Relaxed structures: P21/m PbTi3O7(001) on R-3m Bi2GeTe4(0001)

2 cells of PbTi3O7(001) on 3 of Bi2GeTe4(0001), with [110] along [10-10]; the film is strained by −1.3% and −1.5% in the plane and +1.4% along its normal. The learned potential PET-MAD placed the film on the substrate, for up to three pairs of terminations. DFT then relaxed up to 6 Å on each side of the interface, with the rest of the substrate held and the rest of the film rigid, and the same atoms of each slab alone.

The interface (12 Bi, 6 Ge, 56 O, 8 Pb, 24 Te and 24 Ti atoms), relaxed in r2SCAN+rVV10:
130
Lattice="0 7.5043 0 -6.4989 -3.7521 0 0 0 61.44" pbc="T T F"
Te -4.33 -2.5 6.72
Te -6.496 1.252 6.72
Te -2.163 1.252 6.72
Bi -4.327 0.001 8.463
Bi -6.493 3.754 8.463
Bi -2.161 3.754 8.463
Te -6.497 -1.249 10.571
Te -2.164 -1.249 10.571
Te -4.331 2.503 10.571
Ge -4.333 -2.501 12.208
Ge -2.166 1.251 12.208
Ge 0 5.003 12.208
Te -4.333 0 13.855
Te 0 0 13.855
Te -2.166 3.752 13.855
Bi -2.166 -1.251 15.948
Bi -4.333 2.501 15.948
Bi 0 2.501 15.948
Te -4.333 -2.501 17.693
Te -2.166 1.251 17.693
Te 0 5.003 17.693
Te -4.333 0 20.815
Te 0 0 20.815
Te -2.166 3.752 20.815
Bi -2.166 -1.251 22.56
Bi -4.333 2.501 22.56
Bi 0 2.501 22.56
Te -4.333 -2.501 24.653
Te -2.166 1.251 24.653
Te 0 5.003 24.653
Ge -4.333 0 26.3
Ge 0 0 26.3
Ge -2.166 3.752 26.3
Te -4.326 2.508 27.94
Te -0.026 2.499 27.945
Te -2.159 6.25 27.961
Bi -0.017 5.025 30.021
Bi -4.354 -2.508 30.058
Bi -2.139 1.24 30.052
Te -2.174 3.775 31.728
Te -4.338 -0.018 31.814
Te -0.006 7.496 31.797
O -0.667 2.595 34.269
O -3.998 4.514 34.269
O -2.138 0.122 34.77
O -5.405 2.005 34.768
Ti -3.134 -1.552 34.96
Ti -6.364 0.313 34.967
O -1.476 5.047 35.293
O -4.702 -0.543 35.351
Ti -1.371 1.464 35.599
Ti -4.629 3.344 35.599
O -6.091 -2.95 36.207
O -2.842 2.678 36.186
O -0.26 3.401 36.741
O -3.51 5.275 36.738
Ti -5.054 -1.154 37.215
Ti -1.81 4.47 37.197
O -1.668 0.965 37.602
O -4.915 2.836 37.601
O -4.261 0.219 37.943
O -1.014 5.851 37.91
Ti -0.058 -0.003 38.094
Ti -3.306 1.876 38.095
O -5.59 -2.082 38.764
O -2.34 3.551 38.755
O -3.451 1.62 39.92
O -0.202 7.248 39.92
Pb -2.681 -0.793 40.184
Pb -5.93 1.083 40.184
Ti -5.77 -2.4 40.709
Ti -2.52 3.228 40.709
O -1.008 2.106 41.018
O -4.257 3.982 41.018
O -4.895 -0.858 41.233
O -1.645 4.77 41.233
O -2.265 -0.095 42.383
O -5.515 1.78 42.383
O -6.156 -3.06 42.594
O -2.907 2.569 42.594
Ti -1.397 1.452 42.904
Ti -4.646 3.329 42.904
Pb -4.484 -0.154 43.43
Pb -1.235 5.474 43.43
O -0.459 3.056 43.693
O -3.709 4.932 43.693
O -1.586 1.103 44.866
O -4.836 2.979 44.866
Ti -0.599 2.792 45.495
Ti -3.848 4.668 45.495
O -2.894 -1.194 45.803
O -6.143 0.682 45.803
O -5.509 -1.956 45.927
O -2.26 3.672 45.927
Ti -2.11 0.222 46.489
Ti -5.36 2.098 46.489
O -3.598 1.381 46.975
O -0.349 7.009 46.975
O -1.065 1.991 47.398
O -4.315 3.867 47.398
Ti -5.805 -2.479 47.883
Ti -2.555 3.149 47.883
O -2.405 -0.302 48.444
O -5.655 1.574 48.444
O -5.016 -1.064 48.569
O -1.767 4.565 48.569
Ti -4.07 0.581 48.876
Ti -0.821 6.21 48.876
O -6.32 -3.338 49.505
O -3.071 2.29 49.505
O -4.203 0.341 50.668
O -0.953 5.969 50.668
Pb -0.144 3.617 51.299
Pb -3.393 5.493 51.299
Ti -0.015 0.085 51.403
Ti -3.264 1.961 51.403
O -1.748 0.835 51.69
O -4.998 2.711 51.69
O -5.655 -2.176 52.178
O -2.405 3.452 52.178
O -3.683 1.238 53.183
O -0.433 6.867 53.183
Ti -2.124 0.187 53.532
Ti -5.373 2.063 53.532
O -3.046 -1.417 53.608
O -6.295 0.459 53.608
Pb -5.541 -1.97 54.481
Pb -2.291 3.659 54.481
O -1.454 1.344 54.731
O -4.703 3.22 54.731

The strained slab of P21/m PbTi3O7(001) alone (56 O, 8 Pb and 24 Ti atoms), relaxed in r2SCAN+rVV10:
88
Lattice="0 7.5043 0 -6.4989 -3.7521 0 0 0 33.6" pbc="T T F"
O -0.693 2.671 6.565
O -3.943 4.547 6.565
O -2.151 0.146 7.043
O -5.401 2.022 7.043
Ti -3.123 -1.538 7.305
Ti -6.373 0.339 7.305
O -4.709 -0.532 7.645
O -1.46 5.096 7.645
Ti -1.378 1.485 7.872
Ti -4.628 3.361 7.872
O -6.098 -2.937 8.484
O -2.848 2.691 8.484
O -0.271 3.404 9.061
O -3.52 5.279 9.061
Ti -5.069 -1.155 9.519
Ti -1.819 4.473 9.519
O -1.682 0.96 9.878
O -4.931 2.836 9.878
O -4.276 0.22 10.246
O -1.027 5.848 10.246
Ti -0.072 -0.001 10.388
Ti -3.322 1.875 10.388
O -5.606 -2.084 11.058
O -2.356 3.544 11.058
O -3.465 1.623 12.218
O -0.216 7.251 12.218
Pb -2.695 -0.789 12.482
Pb -5.944 1.087 12.482
Ti -5.784 -2.397 13.007
Ti -2.534 3.232 13.007
O -1.022 2.11 13.316
O -4.271 3.986 13.316
O -4.909 -0.855 13.53
O -1.659 4.774 13.53
O -2.279 -0.092 14.681
O -5.529 1.784 14.681
O -6.17 -3.056 14.892
O -2.921 2.572 14.892
Ti -1.411 1.456 15.201
Ti -4.66 3.332 15.201
Pb -4.498 -0.151 15.728
Pb -1.249 5.477 15.728
O -0.473 3.059 15.991
O -3.723 4.935 15.991
O -1.6 1.107 17.164
O -4.85 2.983 17.164
Ti -0.613 2.795 17.793
Ti -3.862 4.671 17.793
O -2.908 -1.191 18.1
O -6.157 0.685 18.1
O -5.523 -1.952 18.225
O -2.274 3.676 18.225
Ti -2.124 0.226 18.786
Ti -5.373 2.102 18.786
O -3.612 1.384 19.273
O -0.363 7.012 19.273
O -1.079 1.994 19.696
O -4.329 3.87 19.696
Ti -5.819 -2.475 20.181
Ti -2.569 3.153 20.181
O -2.419 -0.298 20.742
O -5.669 1.578 20.742
O -5.03 -1.06 20.867
O -1.781 4.568 20.867
Ti -4.084 0.585 21.174
Ti -0.835 6.213 21.174
O -6.334 -3.335 21.803
O -3.084 2.293 21.803
O -4.217 0.344 22.965
O -0.967 5.972 22.965
Pb -0.158 3.62 23.597
Pb -3.407 5.497 23.597
Ti -0.028 0.089 23.701
Ti -3.278 1.965 23.701
O -1.762 0.838 23.987
O -5.011 2.714 23.987
O -5.669 -2.173 24.476
O -2.419 3.456 24.476
O -3.696 1.242 25.481
O -0.447 6.87 25.481
Ti -2.138 0.191 25.83
Ti -5.387 2.067 25.83
O -3.06 -1.414 25.906
O -6.309 0.462 25.906
Pb -5.555 -1.966 26.779
Pb -2.305 3.662 26.779
O -1.468 1.347 27.028
O -4.717 3.223 27.028

The interface (12 Bi, 6 Ge, 56 O, 8 Pb, 24 Te and 24 Ti atoms), relaxed in r2SCAN+rVV10:
130
Lattice="0 7.5043 0 -6.4989 -3.7521 0 0 0 64" pbc="T T F"
Te -4.33 -2.5 7.745
Te -6.496 1.252 7.745
Te -2.163 1.252 7.745
Bi -4.327 0.001 9.488
Bi -6.493 3.754 9.488
Bi -2.161 3.754 9.488
Te -6.497 -1.249 11.596
Te -2.164 -1.249 11.596
Te -4.331 2.503 11.596
Ge -4.333 -2.501 13.233
Ge -2.166 1.251 13.233
Ge 0 5.003 13.233
Te -4.333 0 14.88
Te 0 0 14.88
Te -2.166 3.752 14.88
Bi -2.166 -1.251 16.973
Bi -4.333 2.501 16.973
Bi 0 2.501 16.973
Te -4.333 -2.501 18.718
Te -2.166 1.251 18.718
Te 0 5.003 18.718
Te -4.333 0 21.84
Te 0 0 21.84
Te -2.166 3.752 21.84
Bi -2.166 -1.251 23.585
Bi -4.333 2.501 23.585
Bi 0 2.501 23.585
Te -4.333 -2.501 25.678
Te -2.166 1.251 25.678
Te 0 5.003 25.678
Ge -4.333 0 27.325
Ge 0 0 27.325
Ge -2.166 3.752 27.325
Te -2.16 -1.241 28.968
Te -4.33 2.501 28.982
Te -0.019 2.496 28.969
Bi -2.185 1.26 31.084
Bi -4.317 4.995 31.061
Bi -0.005 4.966 31.064
Te -4.348 -0.008 32.85
Te -6.478 3.734 32.772
Te -2.188 3.763 32.812
O -1.697 -0.365 35.786
O -1.623 3.411 35.864
Pb -0.006 5.325 36.045
Pb -6.49 -2.161 36.078
O -4.898 -0.349 36.914
O -4.881 3.4 36.923
Ti -3.015 -0.346 36.98
Ti -3.008 3.408 37.012
O -2.908 1.529 37.341
O -2.925 5.283 37.35
O -0.34 5.289 38.349
O -0.332 1.535 38.373
O -2.261 -0.344 38.819
O -2.274 3.407 38.835
Ti -2.064 1.526 39.124
Ti -2.063 5.289 39.121
Pb -5.556 3.411 39.249
Pb -5.559 -0.334 39.25
O -3.93 -2.215 39.859
O -3.928 1.525 39.857
O -1.679 1.534 41.023
O -1.677 5.289 41.021
Ti -3.651 1.527 41.656
Ti -3.651 5.279 41.656
O -5.551 -2.231 41.963
O -5.551 1.521 41.963
O -3.583 -0.346 42.088
O -3.583 3.406 42.088
Ti -0.67 1.551 42.649
Ti -0.67 5.303 42.649
O -0.93 -0.333 43.136
O -0.93 3.419 43.136
O -2.725 1.531 43.559
O -2.725 5.283 43.559
Ti -2.983 -0.352 44.044
Ti -2.983 3.4 44.044
O -0.069 1.545 44.605
O -0.069 5.297 44.605
O -4.603 -0.327 44.73
O -4.603 3.425 44.73
Ti -0.001 3.428 45.037
Ti -0.001 7.181 45.037
O -1.96 -0.338 45.667
O -1.96 3.414 45.667
O -6.204 -0.341 46.839
O -6.204 3.412 46.839
Pb -4.5 -2.214 47.103
Pb -4.5 1.538 47.103
Ti -1.564 -0.343 47.628
Ti -1.564 3.409 47.628
O -1.348 1.539 47.937
O -1.348 5.291 47.937
O -3.336 -0.33 48.151
O -3.336 3.422 48.151
O -5.312 -2.226 49.302
O -5.312 1.527 49.302
O -0.799 -0.338 49.513
O -0.799 3.414 49.513
Ti -0.587 1.549 49.822
Ti -0.587 5.301 49.822
Pb -4.151 -0.333 50.349
Pb -4.151 3.419 50.349
O -2.445 1.538 50.612
O -2.445 5.291 50.612
O -0.236 1.537 51.764
O -0.236 5.289 51.764
Ti -2.175 1.539 52.44
Ti -2.175 5.291 52.44
O -4.082 -2.218 52.564
O -4.082 1.534 52.564
O -2.142 -0.342 52.948
O -2.142 3.41 52.948
Ti -5.664 -2.218 53.304
Ti -5.664 1.534 53.304
O -5.813 -0.342 53.753
O -5.813 3.41 53.753
O -1.224 1.534 54.35
O -1.224 5.286 54.35
Ti -1.518 -0.342 54.963
Ti -1.518 3.41 54.963
O -4.914 -2.217 55.161
O -4.914 1.535 55.161
Ti -4.992 -0.34 55.5
Ti -4.992 3.412 55.5
O -3.067 -0.341 55.801
O -3.067 3.412 55.801
O -0.128 3.41 56.257
O -0.128 7.163 56.257

The strained slab of P21/m PbTi3O7(001) alone (56 O, 8 Pb and 24 Ti atoms), relaxed in r2SCAN+rVV10:
88
Lattice="0 7.5043 0 -6.4989 -3.7521 0 0 0 33.6" pbc="T T F"
O -1.671 -0.349 6.588
O -1.668 3.406 6.59
Pb -0.074 1.538 6.826
Pb -0.085 5.29 6.822
O -4.886 -0.351 7.704
O -4.885 3.406 7.706
Ti -3.024 -0.346 7.774
Ti -3.024 3.406 7.775
O -2.904 1.529 8.116
O -2.901 5.281 8.116
O -0.344 1.53 9.121
O -0.344 5.282 9.121
O -2.276 -0.346 9.606
O -2.277 3.405 9.606
Ti -2.068 1.53 9.9
Ti -2.068 5.282 9.899
Pb -5.562 -0.345 10.01
Pb -5.562 3.407 10.01
O -3.932 -2.224 10.632
O -3.932 1.527 10.632
O -1.68 1.534 11.796
O -1.68 5.286 11.796
Ti -3.655 1.524 12.43
Ti -3.655 5.276 12.43
O -5.554 -2.234 12.738
O -5.554 1.518 12.738
O -3.587 -0.349 12.862
O -3.587 3.403 12.862
Ti -0.674 1.548 13.424
Ti -0.674 5.3 13.424
O -0.933 -0.336 13.91
O -0.933 3.416 13.91
O -2.728 1.528 14.333
O -2.728 5.28 14.333
Ti -2.986 -0.355 14.818
Ti -2.986 3.397 14.818
O -0.072 1.542 15.379
O -0.072 5.294 15.379
O -4.606 -0.33 15.504
O -4.606 3.422 15.504
Ti -0.005 3.425 15.811
Ti -0.005 7.178 15.811
O -1.963 -0.341 16.441
O -1.963 3.411 16.441
O -6.207 -0.344 17.613
O -6.207 3.409 17.613
Pb -4.503 -2.217 17.877
Pb -4.503 1.535 17.877
Ti -1.567 -0.346 18.402
Ti -1.567 3.406 18.402
O -1.351 1.536 18.711
O -1.351 5.288 18.711
O -3.34 -0.333 18.926
O -3.34 3.42 18.926
O -5.315 -2.228 20.076
O -5.315 1.524 20.076
O -0.802 -0.341 20.288
O -0.802 3.411 20.288
Ti -0.591 1.546 20.597
Ti -0.591 5.298 20.597
Pb -4.154 -0.336 21.123
Pb -4.154 3.416 21.123
O -2.448 1.535 21.387
O -2.448 5.288 21.387
O -0.239 1.534 22.539
O -0.239 5.286 22.539
Ti -2.178 1.536 23.214
Ti -2.178 5.288 23.214
O -4.085 -2.221 23.338
O -4.085 1.531 23.338
O -2.145 -0.345 23.722
O -2.145 3.407 23.722
Ti -5.667 -2.221 24.078
Ti -5.667 1.531 24.078
O -5.816 -0.345 24.527
O -5.816 3.407 24.527
O -1.228 1.531 25.124
O -1.228 5.283 25.124
Ti -1.521 -0.345 25.737
Ti -1.521 3.407 25.737
O -4.917 -2.22 25.936
O -4.917 1.532 25.936
Ti -4.995 -0.343 26.274
Ti -4.995 3.409 26.274
O -3.07 -0.344 26.575
O -3.07 3.409 26.575
O -0.131 3.407 27.031
O -0.131 7.16 27.031
